Relaxed structures: PdAgF4

In PdAgF4, every Pd atom was replaced by Ni or Pt. Each began in the structure of PdAgF4, and the atoms and the lattice relaxed within its symmetry.

PdAgF4 (C2/m), relaxed in AM05 (VASP):
{"group": "C2/m", "cell": {"a": 7.201, "b": 7.129, "c": 3.418, "beta": 91.16}, "sites": [["Ag", "2a", 0, 0, 0], ["F", "4h", 0, 0.2253, 0.5], ["F", "4i", 0.17, 0.5, 0.9891], ["Pd", "2d", 0, 0.5, 0.5]]}

PdAgF4 (C2/m), relaxed in vdW-DF-C09 (SIESTA):
{"group": "C2/m", "cell": {"a": 7.046, "b": 7.018, "c": 3.491, "beta": 93.02}, "sites": [["Ag", "2a", 0, 0, 0], ["F", "4h", 0, 0.2193, 0.5], ["F", "4i", 0.1746, 0.5, 0.9855], ["Pd", "2d", 0, 0.5, 0.5]]}

NiAgF4 (Cmmm), spin-polarized, unstable to distortion according to a learned potential, relaxed in PBEsol (our DFT code):
{"group": "Cmmm", "cell": {"a": 7.104, "b": 7.116, "c": 3.026}, "sites": [["Ag", "2a", 0, 0, 0], ["F", "4g", 0.1765, 0.5, 0], ["F", "4j", 0, 0.2426, 0.5], ["Ni", "2c", 0, 0.5, 0.5]]}

NiAgF4 (started in Cmmm), spin-polarized, unstable to distortion according to a learned potential, relaxed in SCAN+rVV10 (VASP) (doubtful: the cells may be in different spin or electronic states, so their differences needn't come from the stated change):
{"group": "C2/m", "cell": {"a": 6.801, "b": 7.078, "c": 3.11, "beta": 90.03}, "sites": [["Ag", "2a", 0, 0, 0], ["F", "4h", 0, 0.2338, 0.5], ["F", "4i", 0.1857, 0.5, 0.0003], ["Ni", "2d", 0, 0.5, 0.5]]}

NiAgF4 (Cmmm), spin-polarized, unstable to distortion according to a learned potential, relaxed in r2SCAN (our DFT code) (doubtful: the cells may be in different spin or electronic states, so their differences needn't come from the stated change):
{"group": "Cmmm", "cell": {"a": 6.972, "b": 7.116, "c": 3.083}, "sites": [["Ag", "2a", 0, 0, 0], ["F", "4g", 0.1813, 0.5, 0], ["F", "4j", 0, 0.237, 0.5], ["Ni", "2c", 0, 0.5, 0.5]]}

NiAgF4 (started in Cmmm), spin-polarized, unstable to distortion according to a learned potential, relaxed in HSE06 (our DFT code) (doubtful: the cells may be in different spin or electronic states, so their differences needn't come from the stated change):
{"group": "C2/m", "cell": {"a": 7.441, "b": 6.958, "c": 3.132, "beta": 90.05}, "sites": [["Ag", "2a", 0, 0, 0], ["F", "4h", 0, 0.2051, 0.5], ["F", "4i", 0.1689, 0.5, 0.0002], ["Ni", "2d", 0, 0.5, 0.5]]}

PtAgF4 (C2/m), relaxed in AM05 (VASP):
{"group": "C2/m", "cell": {"a": 7.232, "b": 6.719, "c": 3.831, "beta": 97.57}, "sites": [["Ag", "2a", 0, 0, 0], ["F", "4h", 0, 0.2079, 0.5], ["F", "4i", 0.1739, 0.5, 0.9322], ["Pt", "2d", 0, 0.5, 0.5]]}

PtAgF4 (C2/m), relaxed in vdW-DF-C09 (SIESTA):
{"group": "C2/m", "cell": {"a": 7.109, "b": 6.677, "c": 3.824, "beta": 97.95}, "sites": [["Ag", "2a", 0, 0, 0], ["F", "4h", 0, 0.2052, 0.5], ["F", "4i", 0.1722, 0.5, 0.9492], ["Pt", "2d", 0, 0.5, 0.5]]}

NiAgF4 (C2/m), held on the lattice of PdAgF4, spin-polarized, relaxed in PBEsol (our DFT code):
{"group": "C2/m", "cell": {"a": 7.141, "b": 7.104, "c": 3.418, "beta": 91.17}, "sites": [["Ag", "2a", 0, 0, 0], ["F", "4h", 0, 0.2428, 0.5], ["F", "4i", 0.1707, 0.5, 0.9157], ["Ni", "2d", 0, 0.5, 0.5]]}

NiAgF4 (C2/m), held on the lattice of PdAgF4, spin-polarized, relaxed in HSE06 (our DFT code) (doubtful: the cells may be in different spin or electronic states, so their differences needn't come from the stated change):
{"group": "C2/m", "cell": {"a": 7.489, "b": 7.27, "c": 3.402, "beta": 90.32}, "sites": [["Ag", "2a", 0, 0, 0], ["F", "4h", 0, 0.2542, 0.5], ["F", "4i", 0.1622, 0.5, 0.105], ["Ni", "2d", 0, 0.5, 0.5]]}

NiAgF4 (C2/m), held on the lattice of PdAgF4, spin-polarized, relaxed in vdW-DF-C09 (SIESTA):
{"group": "C2/m", "cell": {"a": 7.047, "b": 7.018, "c": 3.491, "beta": 93.04}, "sites": [["Ag", "2a", 0, 0, 0], ["F", "4h", 0, 0.2377, 0.5], ["F", "4i", 0.1722, 0.5, 0.9278], ["Ni", "2d", 0, 0.5, 0.5]]}
